Relaxed structures from a DFT study of these cases, among others:
- the reaction Ga* + F* + HCl(g) → GaCl* + HF(g) at a top Ga atom (originally bonded to 6 F) on GaF3(01-12) at its sixfold site
- the reaction GaCl* + 2 F* → Ga vacancy + GaF2Cl(g) at a top Ga atom (originally bonded to 6 F) on GaF3(01-12) at its sixfold site
- the reaction Ga* + 3 F* → Ga vacancy + GaF3(g) at a top Ga atom (originally bonded to 6 F) on GaF3(01-12) at its sixfold site
- the reaction Ga* + 3 F* + HCl(g) → Ga vacancy + GaF2Cl(g) + HF(g) at a top Ga atom (originally bonded to 6 F) on GaF3(01-12) at its sixfold site
- the vacancy left by removing a top Ga atom (originally bonded to 6 F) and 3 F on GaF3(01-12) at its sixfold site
- the etch reaction GaF3(s) + HCl(g) → GaF2Cl(g) + HF(g) of bulk GaF3 (R-3c)
- gaseous GaF2Cl
- the reaction Ga* + F* + SiCl4(g) → GaCl* + SiFCl3(g) at a top Ga atom (originally bonded to 6 F) on GaF3(01-12) at its sixfold site

They can include metastable forms and reference structures, such as a clean host or a free molecule. Learned potentials proposed many of the starting structures, and made any amorphous part.

A slab (141 F and 47 Ga atoms), relaxed in r2SCAN+rVV10 with the first 56 atoms held:
188
Lattice="14.2072 0 0 0.9766 14.1736 0 0 0 30" pbc="T T F"
F 6.819 0.623 6
F 13.922 0.623 6
F 3.511 4.167 6.001
F 10.614 4.166 6
F 7.306 7.71 6
F 14.411 7.71 6
F 3.999 11.253 6
F 11.103 11.253 6
F 2.131 0.551 7.268
F 9.235 0.551 7.268
F 4.355 1.89 7.332
F 11.459 1.89 7.331
F 5.927 4.095 7.269
F 13.031 4.095 7.268
F 1.047 5.433 7.332
F 8.151 5.433 7.331
F 2.62 7.638 7.269
F 9.723 7.638 7.268
F 4.843 8.977 7.332
F 11.947 8.977 7.331
F 6.415 11.182 7.269
F 13.519 11.181 7.269
F 1.536 12.52 7.332
F 8.639 12.52 7.331
Ga 0.254 0.226 7.605
Ga 7.357 0.226 7.605
Ga 4.05 3.77 7.606
Ga 11.153 3.77 7.605
Ga 0.742 7.313 7.606
Ga 7.846 7.313 7.605
Ga 4.538 10.857 7.606
Ga 11.642 10.857 7.605
Ga 3.792 0.278 8.02
Ga 10.896 0.278 8.02
Ga 0.484 3.821 8.02
Ga 7.588 3.821 8.02
Ga 4.28 7.365 8.02
Ga 11.384 7.365 8.02
Ga 0.973 10.908 8.02
Ga 8.076 10.908 8.02
F 7.137 2.047 8.249
F 14.241 2.047 8.249
F 2.252 3.317 8.225
F 9.355 3.317 8.225
F 3.829 5.591 8.25
F 10.933 5.591 8.249
F 6.048 6.86 8.226
F 13.151 6.86 8.225
F 7.626 9.134 8.249
F 14.729 9.134 8.25
F 2.74 10.403 8.226
F 9.844 10.403 8.225
F 4.318 12.678 8.249
F 11.421 12.678 8.249
F 6.536 13.947 8.225
F 13.639 13.947 8.225
F 8.417 6.976 9.448
F 4.542 3.46 9.478
F 11.626 3.473 9.503
F 1.305 6.99 9.454
F 5.076 10.516 9.455
F 12.161 10.526 9.463
F 1.701 14.113 9.492
F 8.837 14.094 9.487
F 10.523 0.846 9.724
F 3.427 0.894 9.698
F 7.215 4.425 9.709
F 14.279 4.43 9.691
F 11.033 7.927 9.732
F 3.908 7.965 9.711
F 7.708 11.521 9.708
F 14.803 11.526 9.698
F 2.432 4.426 10.845
F 6.291 7.95 10.759
F 13.392 7.971 10.767
F 1.558 9.347 10.796
F 8.659 9.343 10.808
F 2.979 11.5 10.841
F 5.757 0.866 10.883
F 12.843 0.88 10.923
F 0.994 2.238 10.947
F 9.528 4.429 10.898
F 4.785 5.764 10.916
F 10.066 11.51 10.871
F 5.327 12.846 10.884
F 12.398 12.856 10.906
F 8.087 2.242 10.972
F 11.901 5.763 10.965
Ga 1.001 7.584 11.2
Ga 8.127 7.569 11.18
Ga 4.771 11.08 11.198
Ga 11.872 11.08 11.216
Ga 0.436 0.46 11.295
Ga 7.553 0.455 11.257
Ga 4.214 3.996 11.253
Ga 11.32 3.995 11.296
Ga 0.669 4.038 11.437
Ga 1.222 11.094 11.444
Ga 3.995 0.452 11.455
Ga 11.106 0.452 11.516
Ga 7.779 4.042 11.493
Ga 4.567 7.55 11.45
Ga 11.701 7.55 11.514
Ga 8.326 11.089 11.464
F 3.184 14.111 11.705
F 9.295 0.028 11.844
F 3.723 2.274 11.844
F 5.975 3.596 11.778
F 13.087 3.579 11.813
F 0.429 5.883 11.774
F 7.542 5.891 11.822
F 13.623 10.649 11.799
F 6.521 10.652 11.812
F 0.892 12.894 11.838
F 10.783 2.271 11.85
F 2.756 7.19 11.873
F 9.867 7.197 11.894
F 4.292 9.365 11.861
F 11.371 9.371 11.862
F 8.02 12.901 11.867
F 0.586 8.344 12.876
F 7.676 8.31 12.86
F 4.409 11.629 13.007
F 11.471 11.667 13.001
F 7.143 1.014 13.066
F 14.273 0.999 13.08
F 3.794 4.559 13.057
F 10.882 4.581 13.076
F 4.535 0.122 13.216
F 1.195 3.834 13.203
F 5.291 7.232 13.171
F 12.477 7.28 13.223
F 8.825 10.738 13.243
F 1.807 10.762 13.183
F 11.584 0.066 13.291
F 8.2 3.827 13.298
F 2.399 1.141 13.875
F 5.948 3.924 14.334
F 13.092 4.395 14.339
Ga 6.652 7.924 14.335
F 13.848 11.62 14.33
F 11.432 2.36 14.494
F 0.649 6.309 14.454
Ga 13.873 7.978 14.454
F 6.676 11.393 14.492
F 9.393 0.638 14.597
F 12.53 9.433 14.583
F 1.981 13.019 14.567
F 7.356 6.31 14.731
F 5.34 9.244 14.734
Ga 4.892 11.136 14.692
Ga 12.062 11.214 14.666
Ga 7.544 0.574 14.798
Ga 0.782 0.718 14.834
F 8.697 12.928 14.841
Ga 11.25 4.159 14.867
Ga 4.204 4.339 14.854
Ga 0.641 4.415 14.933
Ga 3.84 0.601 14.976
Ga 1.383 11.174 15.011
Ga 7.621 4.191 15.135
Ga 8.473 10.953 15.12
Ga 11.294 0.557 15.152
F 7.866 9.058 15.215
F 0.853 9.272 15.167
F 4.103 2.489 15.269
F 10.375 10.704 15.302
F 13.233 0.393 15.412
F 5.714 0.466 15.434
F 0.555 2.542 15.364
F 9.469 4.228 15.418
F 11.374 6.011 15.394
F 3.271 10.681 15.356
F 4.768 12.881 15.365
F 7.613 2.247 15.514
F 2.419 4.462 15.453
F 11.946 12.826 15.514
F 4.627 5.884 15.554
F 2.293 0.595 16.132
F 13.28 7.453 16.129
F 11.882 4.035 16.649
F 14.249 5.018 16.624
F 7.065 4.569 16.736
F 1.008 11.541 16.667
F 10.932 1.021 16.788
F 8.098 11.192 16.799
Ga 12.559 5.818 16.855
F 12.167 6.325 18.443

A slab (141 F and 47 Ga atoms), relaxed in r2SCAN+rVV10 with the first 56 atoms held:
188
Lattice="14.2072 0 0 0.9766 14.1736 0 0 0 30" pbc="T T F"
F 6.819 0.623 6
F 13.922 0.623 6
F 3.511 4.167 6.001
F 10.614 4.166 6
F 7.306 7.71 6
F 14.411 7.71 6
F 3.999 11.253 6
F 11.103 11.253 6
F 2.131 0.551 7.268
F 9.235 0.551 7.268
F 4.355 1.89 7.332
F 11.459 1.89 7.331
F 5.927 4.095 7.269
F 13.031 4.095 7.268
F 1.047 5.433 7.332
F 8.151 5.433 7.331
F 2.62 7.638 7.269
F 9.723 7.638 7.268
F 4.843 8.977 7.332
F 11.947 8.977 7.331
F 6.415 11.182 7.269
F 13.519 11.181 7.269
F 1.536 12.52 7.332
F 8.639 12.52 7.331
Ga 0.254 0.226 7.605
Ga 7.357 0.226 7.605
Ga 4.05 3.77 7.606
Ga 11.153 3.77 7.605
Ga 0.742 7.313 7.606
Ga 7.846 7.313 7.605
Ga 4.538 10.857 7.606
Ga 11.642 10.857 7.605
Ga 3.792 0.278 8.02
Ga 10.896 0.278 8.02
Ga 0.484 3.821 8.02
Ga 7.588 3.821 8.02
Ga 4.28 7.365 8.02
Ga 11.384 7.365 8.02
Ga 0.973 10.908 8.02
Ga 8.076 10.908 8.02
F 7.137 2.047 8.249
F 14.241 2.047 8.249
F 2.252 3.317 8.225
F 9.355 3.317 8.225
F 3.829 5.591 8.25
F 10.933 5.591 8.249
F 6.048 6.86 8.226
F 13.151 6.86 8.225
F 7.626 9.134 8.249
F 14.729 9.134 8.25
F 2.74 10.403 8.226
F 9.844 10.403 8.225
F 4.318 12.678 8.249
F 11.421 12.678 8.249
F 6.536 13.947 8.225
F 13.639 13.947 8.225
F 1.31 6.984 9.449
F 8.414 6.975 9.447
F 5.074 10.5 9.449
F 4.54 3.47 9.48
F 11.604 3.483 9.519
F 12.161 10.523 9.458
F 1.7 14.128 9.514
F 8.848 14.113 9.482
F 3.402 0.877 9.688
F 10.541 0.86 9.722
F 7.215 4.421 9.717
F 14.275 4.428 9.692
F 3.919 7.941 9.721
F 11.033 7.922 9.733
F 7.698 11.531 9.7
F 14.805 11.528 9.696
F 6.295 7.964 10.783
F 13.392 7.968 10.756
F 1.561 9.347 10.778
F 8.659 9.36 10.789
F 2.977 11.515 10.835
F 5.32 12.83 10.798
F 5.759 0.89 10.87
F 2.431 4.457 10.862
F 10.068 11.518 10.855
F 12.403 12.858 10.887
F 12.865 0.894 10.977
F 0.982 2.25 10.961
F 8.084 2.278 11.035
F 9.495 4.431 10.99
F 4.784 5.758 10.992
F 11.889 5.759 10.969
Ga 7.558 0.469 11.246
Ga 1.006 7.589 11.189
Ga 8.138 7.589 11.173
Ga 4.767 11.083 11.19
Ga 11.875 11.082 11.21
Ga 0.458 0.46 11.336
Ga 4.192 3.977 11.259
Ga 11.316 3.994 11.316
Ga 4.009 0.421 11.423
Ga 0.661 4.048 11.441
Ga 1.226 11.094 11.445
Ga 8.325 11.107 11.45
Ga 11.115 0.449 11.51
Ga 7.73 4.076 11.526
Ga 11.711 7.549 11.519
Ga 4.568 7.561 11.475
F 9.296 0.028 11.822
F 3.635 2.241 11.755
F 5.947 3.58 11.789
F 13.088 3.59 11.84
F 0.418 5.893 11.77
F 7.523 5.924 11.824
F 4.273 9.381 11.845
F 13.624 10.649 11.79
F 6.52 10.666 11.82
F 0.894 12.895 11.842
F 8.008 12.919 11.834
F 3.204 14.131 11.771
F 10.779 2.269 11.855
F 2.754 7.194 11.883
F 9.87 7.198 11.887
F 11.372 9.369 11.856
F 0.582 8.346 12.857
F 7.743 8.342 12.865
F 4.4 11.647 12.997
F 11.47 11.66 12.988
F 0.193 0.999 13.146
F 7.17 1.002 13.052
F 3.888 4.44 13.125
F 10.893 4.571 13.092
F 5.553 14.03 13.111
F 1.256 3.88 13.191
F 5.29 7.345 13.213
F 12.489 7.272 13.228
F 1.807 10.715 13.169
F 8.816 10.784 13.226
F 11.57 0.052 13.27
F 7.838 3.978 13.44
F 4.968 2.161 13.887
F 2.547 1.108 14.159
F 13.136 4.569 14.345
Ga 6.684 8.111 14.331
F 13.843 11.636 14.323
F 11.661 2.359 14.448
Ga 13.909 7.981 14.447
F 9.444 0.912 14.511
F 0.786 6.335 14.471
F 6.692 11.603 14.525
F 1.959 12.958 14.469
F 12.565 9.441 14.578
F 5.38 9.411 14.718
Ga 12.074 11.225 14.659
Ga 4.907 11.304 14.707
F 8.979 12.974 14.709
Ga 4.196 0.618 14.842
Ga 7.667 0.612 14.764
Ga 4.124 3.555 14.756
Ga 11.324 4.124 14.869
Ga 0.707 4.445 14.927
F 7.199 6.521 14.928
Ga 0.747 0.663 14.953
Ga 1.399 11.197 14.996
Ga 11.315 0.589 15.132
Ga 8.527 11.092 15.104
F 5.671 4.395 15.194
F 7.896 9.245 15.21
F 0.894 9.256 15.152
F 0.528 2.621 15.292
F 9.526 3.953 15.297
Ga 7.639 4.204 15.311
F 10.401 10.69 15.293
F 5.951 0.235 15.444
F 13.156 0.317 15.393
F 2.602 4.382 15.391
F 3.314 10.777 15.378
F 4.721 13.048 15.423
F 7.425 2.301 15.511
F 11.298 5.945 15.491
F 11.875 12.866 15.456
F 3.972 2.136 16.022
F 13.271 7.4 16.077
F 1.607 0.459 16.467
F 12.014 3.969 16.632
F 14.36 5.046 16.625
F 10.814 1.092 16.723
F 0.974 11.474 16.657
F 8.159 11.433 16.768
F 7.61 4.768 16.938
Ga 12.615 5.766 16.853
F 12.282 6.271 18.455

A slab (141 F and 47 Ga atoms), relaxed in r2SCAN+rVV10 with the first 56 atoms held:
188
Lattice="14.2072 0 0 0.9766 14.1736 0 0 0 30" pbc="T T F"
F 6.819 0.623 6
F 13.922 0.623 6
F 3.511 4.167 6.001
F 10.614 4.166 6
F 7.306 7.71 6
F 14.411 7.71 6
F 3.999 11.253 6
F 11.103 11.253 6
F 2.131 0.551 7.268
F 9.235 0.551 7.268
F 4.355 1.89 7.332
F 11.459 1.89 7.331
F 5.927 4.095 7.269
F 13.031 4.095 7.268
F 1.047 5.433 7.332
F 8.151 5.433 7.331
F 2.62 7.638 7.269
F 9.723 7.638 7.268
F 4.843 8.977 7.332
F 11.947 8.977 7.331
F 6.415 11.182 7.269
F 13.519 11.181 7.269
F 1.536 12.52 7.332
F 8.639 12.52 7.331
Ga 0.254 0.226 7.605
Ga 7.357 0.226 7.605
Ga 4.05 3.77 7.606
Ga 11.153 3.77 7.605
Ga 0.742 7.313 7.606
Ga 7.846 7.313 7.605
Ga 4.538 10.857 7.606
Ga 11.642 10.857 7.605
Ga 3.792 0.278 8.02
Ga 10.896 0.278 8.02
Ga 0.484 3.821 8.02
Ga 7.588 3.821 8.02
Ga 4.28 7.365 8.02
Ga 11.384 7.365 8.02
Ga 0.973 10.908 8.02
Ga 8.076 10.908 8.02
F 7.137 2.047 8.249
F 14.241 2.047 8.249
F 2.252 3.317 8.225
F 9.355 3.317 8.225
F 3.829 5.591 8.25
F 10.933 5.591 8.249
F 6.048 6.86 8.226
F 13.151 6.86 8.225
F 7.626 9.134 8.249
F 14.729 9.134 8.25
F 2.74 10.403 8.226
F 9.844 10.403 8.225
F 4.318 12.678 8.249
F 11.421 12.678 8.249
F 6.536 13.947 8.225
F 13.639 13.947 8.225
F 4.536 3.477 9.498
F 11.651 3.466 9.494
F 1.308 7 9.455
F 8.391 6.995 9.488
F 5.065 10.537 9.459
F 12.159 10.521 9.461
F 1.737 14.096 9.474
F 8.836 14.058 9.463
F 3.409 0.875 9.712
F 10.508 0.856 9.713
F 7.177 4.472 9.674
F 14.297 4.458 9.686
F 11.036 7.917 9.737
F 3.943 7.953 9.723
F 7.689 11.495 9.711
F 14.79 11.543 9.692
F 8.086 2.216 10.802
F 9.562 4.426 10.827
F 6.314 7.957 10.845
F 13.393 7.971 10.767
F 1.548 9.374 10.796
F 2.951 11.555 10.826
F 5.74 0.881 10.871
F 12.84 0.878 10.879
F 0.991 2.262 10.881
F 2.462 4.457 10.892
F 4.813 5.781 10.944
F 8.62 9.314 10.915
F 10.047 11.492 10.855
F 5.294 12.883 10.88
F 12.379 12.856 10.881
F 11.92 5.756 10.975
Ga 0.442 0.486 11.229
Ga 7.543 0.455 11.212
Ga 1.006 7.602 11.198
Ga 4.744 11.113 11.201
Ga 11.853 11.075 11.21
Ga 4.248 4.022 11.294
Ga 11.339 3.99 11.289
Ga 8.121 7.527 11.268
Ga 7.804 3.999 11.375
Ga 0.686 4.058 11.426
Ga 1.209 11.123 11.444
Ga 11.099 0.447 11.49
Ga 3.997 0.479 11.493
Ga 11.707 7.543 11.522
Ga 4.569 7.575 11.496
Ga 8.299 11.093 11.468
F 9.282 0.042 11.83
F 2.187 0.068 11.833
F 10.793 2.266 11.837
F 6.014 3.56 11.779
F 13.107 3.576 11.806
F 0.436 5.894 11.785
F 4.238 9.41 11.828
F 6.487 10.682 11.836
F 13.613 10.682 11.8
F 0.899 12.944 11.833
F 7.998 12.919 11.833
F 3.7 2.304 11.856
F 7.582 5.807 11.858
F 2.746 7.205 11.872
F 9.885 7.168 11.909
F 11.377 9.363 11.865
F 0.578 8.373 12.867
F 7.141 1.074 12.992
F 14.248 1.104 13.008
F 7.716 8.125 13.043
F 4.347 11.748 12.971
F 11.46 11.667 12.985
F 8.396 3.536 13.074
F 10.92 4.534 13.093
F 3.93 4.635 13.122
F 1.227 3.789 13.179
F 5.252 7.323 13.205
F 12.49 7.264 13.233
F 1.762 10.82 13.195
F 8.808 10.769 13.225
F 11.579 0.05 13.258
F 4.49 0.105 13.262
F 6.203 4.509 14.255
F 13.191 4.505 14.318
F 11.738 2.313 14.42
F 0.762 6.344 14.449
Ga 13.89 7.974 14.444
F 13.813 11.646 14.376
F 2.358 1.008 14.458
F 9.437 0.978 14.482
F 4.608 2.391 14.454
Ga 6.578 8.129 14.484
F 5.301 9.544 14.514
F 6.684 11.698 14.467
F 12.545 9.439 14.582
F 9.005 13.029 14.593
Ga 0.563 0.748 14.727
Ga 7.652 0.667 14.702
Ga 12.032 11.218 14.663
Ga 4.882 11.345 14.664
F 1.879 13.083 14.655
Ga 7.955 4.193 14.768
F 8.324 5.909 14.805
Ga 11.393 4.077 14.861
Ga 4.415 4.175 14.872
Ga 0.754 4.44 14.908
Ga 1.36 11.17 15.048
Ga 11.255 0.586 15.112
Ga 4.145 0.656 15.121
Ga 8.475 11.169 15.081
F 0.864 9.265 15.172
F 7.818 9.356 15.231
F 2.551 4.374 15.318
F 10.367 10.72 15.299
F 3.245 10.819 15.336
F 6.022 0.294 15.441
F 0.486 2.531 15.36
F 7.449 2.455 15.363
F 9.648 3.726 15.433
F 11.845 12.888 15.436
F 13.142 0.346 15.465
F 11.34 5.883 15.479
F 4.694 12.984 15.467
F 6.058 7.11 15.767
F 13.268 7.389 16.083
F 4.889 4.514 16.496
F 12.091 3.923 16.622
F 14.389 5.028 16.603
F 10.816 1.093 16.718
F 3.739 1.205 16.721
F 0.938 11.518 16.698
F 8.177 11.606 16.735
Ga 12.65 5.737 16.852
F 12.281 6.22 18.452
